Relaxed surfaces of Ba5GaI4 (I4/m)

Miller indices refer to the conventional cell with roughly a = 11.3 Å, c = 7.0 Å. A slab's termination, or an adsorbate's site, needn't be the most stable one. Unless it was free, the lattice is the bulk crystal's, which may come from another functional.

A (110) slab (10 Ba, 2 Ga and 8 I atoms), relaxed in r2SCAN+rVV10:
20
Lattice="6.9517 0 0 3.4759 7.842 0 0 0 29.9193" pbc="T T F"
I 6.952 1.827 7.75
Ba 3.476 1.464 8.224
I 3.476 4.743 9.327
Ba 6.952 4.842 9.747
Ga 3.476 0.009 11.026
Ba 6.952 0.045 10.984
Ba 3.476 2.935 12.496
I 6.952 3.135 12.802
Ba 6.952 6.457 13.989
I 3.476 6.156 14.127
I 3.476 1.686 15.792
Ba 6.952 1.385 15.93
I 6.952 4.707 17.118
Ba 3.476 4.907 17.424
Ga 3.476 7.833 18.893
Ba 6.952 7.797 18.936
Ba 6.952 3 20.172
I 3.476 3.099 20.592
Ba 3.476 6.378 21.695
I 6.952 6.015 22.17

A (121) slab (30 Ba, 6 Ga and 24 I atoms), relaxed in r2SCAN+rVV10:
60
Lattice="13.0473 0 0 -5.5559 16.2311 0 0 0 27.9125" pbc="T T F"
Ba 0.234 0.072 8.125
Ba 4.381 1.438 8.059
Ba 0.794 4.911 8.221
Ba 1.775 9.404 8.187
Ba -2.077 13.094 8.209
I 0.998 12.473 9.725
I 3.843 4.389 9.843
I 5.566 14.073 9.786
I 7.346 1.265 9.859
I 8.43 5.87 9.911
I 4.697 9.443 9.906
I 9.166 10.8 10.048
Ga -2.786 15.632 9.966
I 11.828 2.67 10.051
Ga 0.295 7.429 10.127
Ba 1.876 2.045 11.743
Ba -0.855 10.058 11.685
Ba -1.79 5.621 11.854
Ba -4.641 13.7 11.856
Ba 0.023 15.164 11.92
Ba 9.968 0.345 11.992
Ba 2.927 7.049 12.007
Ba 7.313 8.428 11.953
Ba 3.637 12.107 12.045
Ba 6.496 3.986 12.052
I 9.367 3.249 13.932
I 6.561 11.331 13.871
I -1.885 12.82 13.905
Ga 2.69 14.615 13.903
I 12.945 0.157 13.951
I 4.523 1.639 13.981
I 0.945 4.732 13.962
Ga 5.644 6.505 14.01
I -2.829 8.3 14.008
I 1.773 9.789 14.041
Ba 7.394 0.903 15.861
Ba 3.922 4.544 15.921
Ba 4.697 9.013 15.868
Ba 5.407 14.071 15.905
Ba 8.31 5.956 15.993
Ba 1.021 12.692 15.959
Ba -0.072 7.42 16.056
Ba -2.923 15.499 16.058
Ba 12.014 2.844 16.169
Ba 9.189 11.062 16.228
Ga 8.039 13.691 17.785
I 2.062 2.218 17.861
Ga 11.12 5.488 17.946
I -0.832 10.32 17.864
I 3.637 11.677 18.006
I -0.096 15.249 18.001
I 10.047 0.5 18.07
I 6.544 3.623 18.053
I 2.768 7.047 18.127
I 7.336 8.647 18.187
Ba -2.636 8.026 19.704
Ba 6.559 11.715 19.725
Ba -5.507 16.209 19.691
Ba 0.609 4.817 19.787
Ba 9.508 3.451 19.854

A (101) slab (30 Ba, 6 Ga and 24 I atoms), relaxed in r2SCAN+rVV10:
60
Lattice="8.5778 0 0 -2.817 16.9228 0 0 0 33.4706" pbc="T T F"
Ba 8.557 0.008 8.254
I 2.966 1.978 8.363
I 1.565 10.551 8.426
Ba 5.989 3.69 9.246
Ba 4.479 12.196 9.28
I -1.089 14.229 9.584
I 0.239 5.808 9.69
Ba 3.084 8.032 10.226
Ba 1.769 16.323 10.18
Ga 7.215 1.243 10.853
Ga 5.571 9.866 11.19
Ba 1.366 2.944 11.401
Ba -0.12 11.373 11.369
I 4.225 5.081 11.9
I 2.741 13.495 12.049
Ba 7.023 7.23 12.39
Ba 5.662 15.536 12.415
I 2.934 0.266 13.18
I 1.471 8.788 13.253
Ba 5.768 2.381 13.79
Ba 4.314 10.908 13.942
I 0.047 4.49 14.251
I -1.328 12.929 14.338
Ba 3.077 6.102 15.086
Ba 1.643 14.584 15.174
I 4.541 16.632 15.538
I 5.937 8.189 15.613
Ba 1.662 1.821 16.104
Ba 0.234 10.313 16.193
Ga 4.383 3.549 16.625
Ga 2.913 12.072 16.846
Ba 7.062 5.309 17.277
Ba 5.634 13.801 17.367
I 1.36 7.433 17.858
I -0.062 15.913 17.933
Ba 5.653 1.037 18.297
Ba 4.219 9.52 18.384
I 0.047 2.693 19.132
I -1.328 11.132 19.219
Ba 2.982 4.714 19.528
Ba 1.528 13.241 19.681
I 5.825 6.834 20.218
I 4.362 15.356 20.29
Ba 1.634 0.085 21.055
Ba 0.274 8.392 21.081
I 4.555 2.126 21.422
I 3.071 10.541 21.571
Ba 7.416 4.248 22.101
Ba 5.93 12.678 22.07
Ga 1.726 5.756 22.281
Ga 0.081 14.379 22.618
Ba 4.213 7.59 23.245
Ba 2.711 16.221 23.291
I -1.52 9.813 23.78
I -0.192 1.393 23.887
Ba 2.818 3.426 24.191
Ba 1.308 11.932 24.225
I 5.731 5.071 25.045
I 4.331 13.644 25.107
Ba -1.26 15.614 25.217

A (112) slab (20 Ba, 4 Ga and 16 I atoms), relaxed in r2SCAN+rVV10 with the first 14 atoms held:
40
Lattice="8.5778 0 0 0 15.684 0 0 0 28.4308" pbc="T T F"
Ba 0 0 12.269
Ga 0 7.842 12.269
Ba 1.278 4.901 12.836
I 1.575 12.545 12.967
I 2.869 1.722 13.541
Ba 2.689 9.24 13.461
I 4.3 6.12 14.175
Ba 4.481 14.286 14.255
I 5.595 10.981 14.749
Ba 5.891 2.941 14.881
Ga 7.169 0 15.447
Ba 7.169 7.842 15.447
Ba 8.447 12.743 16.014
I 0.166 4.703 16.145
Ba 7.388 14.349 7.921
I 8.524 10.99 8.325
Ba 0.067 2.985 8.555
Ga 1.28 0.096 9.303
Ba 1.255 7.839 9.386
I 3.013 4.743 9.647
Ba 2.668 12.85 9.615
Ba 4.131 1.43 10.142
I 4.256 9.571 10.216
Ba 5.885 6.451 11.04
I 5.714 13.957 10.983
I 6.99 3.132 11.625
Ba 7.291 10.791 11.676
Ba 1.268 1.385 16.716
I 1.465 9.557 16.783
I 2.901 13.974 17.498
Ba 3.087 6.439 17.571
I 4.22 3.114 18.078
Ba 4.509 10.761 18.059
Ga 5.88 7.881 18.32
Ba 5.932 0.001 18.366
Ba 7.053 4.993 19.264
I 7.238 12.56 19.388
Ba 8.298 9.229 19.827
I 8.448 1.819 19.876
I 1.364 6.307 20.603

A (121) slab (15 Ba, 3 Ga and 12 I atoms), relaxed in r2SCAN+rVV10 with the first 13 atoms held:
30
Lattice="8.5778 0 0 4.2254 12.3441 0 0 0 27.8052" pbc="T T F"
Ba 2.687 0.148 11.83
Ba 7.298 2.486 11.755
Ba 2.817 4.908 11.937
Ba 11.525 9.668 12.045
Ba 6.914 7.33 12.12
I 8.503 9.928 13.837
I 4.392 2.375 13.918
I 8.412 0.005 13.994
Ga 4.225 7.362 13.956
I 8.525 4.796 14.076
Ba 10.114 7.395 15.793
Ba 5.503 5.056 15.868
Ba 5.634 9.816 15.975
Ba 8.656 0.247 8.143
Ba 4.222 2.395 8.149
Ba 8.685 4.701 8.079
I 5.657 5.078 9.805
I 5.699 9.84 9.842
Ga 1.511 2.487 9.925
I 9.769 7.42 9.94
I 9.909 12.128 10.013
Ba 1.576 2.291 16.15
Ba 9.718 12.284 16.194
I 7.121 2.553 17.849
Ga 6.937 12.09 17.859
I 2.738 4.967 17.959
I 7.252 7.254 17.953
I 11.361 9.794 18.156
Ba 0.209 0.148 19.7
Ba 8.274 9.95 19.738

A (101) slab (15 Ba, 3 Ga and 12 I atoms), relaxed in r2SCAN+rVV10 with the first 14 atoms held:
30
Lattice="8.5778 0 0 1.4085 8.4614 0 0 0 32.9388" pbc="T T F"
Ba 2.689 8.116 12.475
I 8.744 2.904 13.258
Ba 7.169 6.075 13.79
I 4.186 0.784 14.322
Ba 3.072 4.033 15.106
I 1.461 7.193 15.616
Ba 7.039 1.943 16.156
Ga 5.761 4.881 16.735
Ba 4.483 7.82 17.315
I 1.483 2.569 17.855
Ba 8.45 5.729 18.365
I 5.927 0.517 19.149
Ba 4.352 3.688 19.68
I 2.778 6.859 20.212
Ba 9.936 8.4 8.269
I 7.108 3.182 8.384
Ba 5.825 6.396 9.227
I 2.922 1.197 9.632
Ba 1.296 4.359 10.236
Ga 8.482 7.272 10.865
Ba 5.892 1.799 11.425
I 4.306 4.968 12.002
Ba 8.842 1.641 21.064
I 7.239 4.803 21.585
Ba 5.589 8.021 22.135
Ga 3.056 2.611 22.34
Ba 1.726 5.397 23.275
I 7.219 0.125 23.79
Ba 5.497 3.222 24.247
I 4.521 6.428 25.058

A (111) slab (20 Ba, 4 Ga and 16 I atoms), relaxed in r2SCAN+rVV10:
40
Lattice="13.089 0 0 -3.6922 12.5574 0 0 0 27.505" pbc="T T F"
Ba 5.855 3.655 8.154
I 4.731 0.365 8.663
Ba 9.363 6.492 9.083
I 0.038 1.979 9.293
Ba -0.131 9.85 10.059
Ga 8.261 3.677 10.174
I 3.573 4.987 10.31
Ba 8.737 11.339 10.408
Ba 7.489 0.609 10.843
I -0.692 6.419 10.917
I 7.302 8.219 11.347
Ba 2.754 1.615 11.388
Ba 11.06 3.276 11.768
I 2.953 9.756 11.841
Ga -1.825 11.169 12.378
Ba 6.437 4.971 12.527
I 10.211 0.016 12.943
Ba 2.133 6.503 13.119
Ba 10.338 8.14 13.298
I 5.616 1.623 13.594
I 0.928 3.274 13.911
Ba 5.603 9.315 14.207
Ba 0.719 10.952 14.386
I 9.423 4.881 14.562
Ba -3.585 12.484 14.978
Ga 4.677 6.286 15.127
Ba 8.574 1.621 15.737
I -0.101 7.698 15.664
Ba 3.791 3.282 16.117
I 8.639 9.236 16.158
I 3.544 11.036 16.588
Ba -0.945 4.288 16.662
Ba 7.204 6.116 17.097
I -0.721 12.467 17.194
Ga 11.372 1.221 17.331
Ba 2.984 7.604 17.446
I 6.507 2.918 18.212
Ba 6.578 10.962 18.422
I 1.814 4.532 18.842
Ba 0.69 1.242 19.351

A (231) slab (20 Ba, 4 Ga and 16 I atoms), relaxed in r2SCAN+rVV10 with the first 15 atoms held:
40
Lattice="8.5778 0 0 -1.5354 17.7184 0 0 0 29.0117" pbc="T T F"
I 7.095 11.641 12.398
Ba 1.278 1.661 12.673
Ga 2.817 9.17 13.099
Ba 4.356 16.679 13.526
I 7.117 6.698 13.801
Ba -0.255 14.419 14.131
I 2.983 4.305 14.199
Ba 4.225 12.019 14.506
I 7.003 2.015 14.813
Ba 0.128 9.62 14.88
I 1.334 17.34 15.211
Ba 4.095 7.36 15.486
Ga 5.634 14.869 15.912
Ba 0.13 4.659 16.339
I 1.356 12.398 16.613
Ba 7.301 5.233 7.977
Ba 2.843 3.027 8.585
Ba 7.264 0.947 9.063
I -0.242 8.421 9.101
I 4.263 6.061 9.521
Ga 0.131 3.539 10.287
Ba 1.528 10.959 10.808
I 4.269 0.868 10.977
Ba 5.551 8.684 11.369
I 7.1 16.334 11.354
Ba 1.427 6.402 11.648
Ba 5.884 3.911 12.027
I 2.62 14.041 11.98
Ba 4.071 2.436 16.971
I 5.825 10.008 17.002
Ba 7.008 17.584 17.323
I 1.307 7.686 17.502
Ba 2.891 15.38 17.653
I 5.708 5.368 17.974
Ba 6.917 13.05 18.197
Ga 1.253 2.551 18.596
I 5.703 0.408 19.476
I 0.12 15.522 19.946
Ba 7.344 3.404 20.309
Ba 2.601 0.982 20.951

A (132) slab (25 Ba, 5 Ga and 20 I atoms), relaxed in r2SCAN+rVV10 with the first 24 atoms held:
50
Lattice="8.5778 0 0 -2.9439 20.188 0 0 0 29.9499" pbc="T T F"
Ba 7.298 1.665 12.175
I 1.356 11.557 12.441
Ba 2.817 4.002 12.838
Ga 5.634 14.096 12.838
I 1.334 16.634 13.234
Ba 6.914 6.338 13.5
Ba 2.947 8.644 13.895
I 5.468 18.974 13.872
Ba -1.666 11.454 14.249
I 4.392 1.124 14.271
Ba 2.945 13.76 14.644
I -0.052 3.464 14.91
Ga 4.225 6.002 15.306
Ba -1.535 16.096 15.306
I -0.075 8.54 15.702
Ba 2.562 18.433 15.969
I 4.059 10.881 16.341
Ba 1.539 0.551 16.363
Ba 5.503 3.361 16.718
I 0.039 13.218 16.74
Ba 1.537 5.667 17.112
I 4.173 15.559 17.379
Ba 5.634 8.003 17.775
Ga -0.127 18.097 17.775
Ba 0.081 0.215 8.179
Ba 4.232 2.285 8.636
Ba 0.117 4.547 9.028
I -1.479 17.311 9.265
I 2.734 19.52 9.893
Ga 1.525 2.003 10.398
Ba 4.27 12.227 10.673
I 5.657 4.598 10.785
Ba -0.243 14.473 11.027
I 1.192 6.87 11.379
Ba 4.336 16.717 11.385
I 5.706 9.232 11.774
Ba -0.257 19.483 11.78
I 7.123 0.477 18.14
Ba 1.133 10.4 18.487
I 2.712 2.83 18.686
Ba 5.806 12.717 18.897
I 7.253 5.116 19.203
Ba 1.105 15.539 19.262
Ba 5.829 17.883 19.538
I 2.772 7.561 19.901
Ga 6.924 9.885 20.073
I 2.758 12.665 20.628
I -1.722 15.063 21.25
Ba -0.316 7.411 21.493
Ba 4.417 9.9 21.949
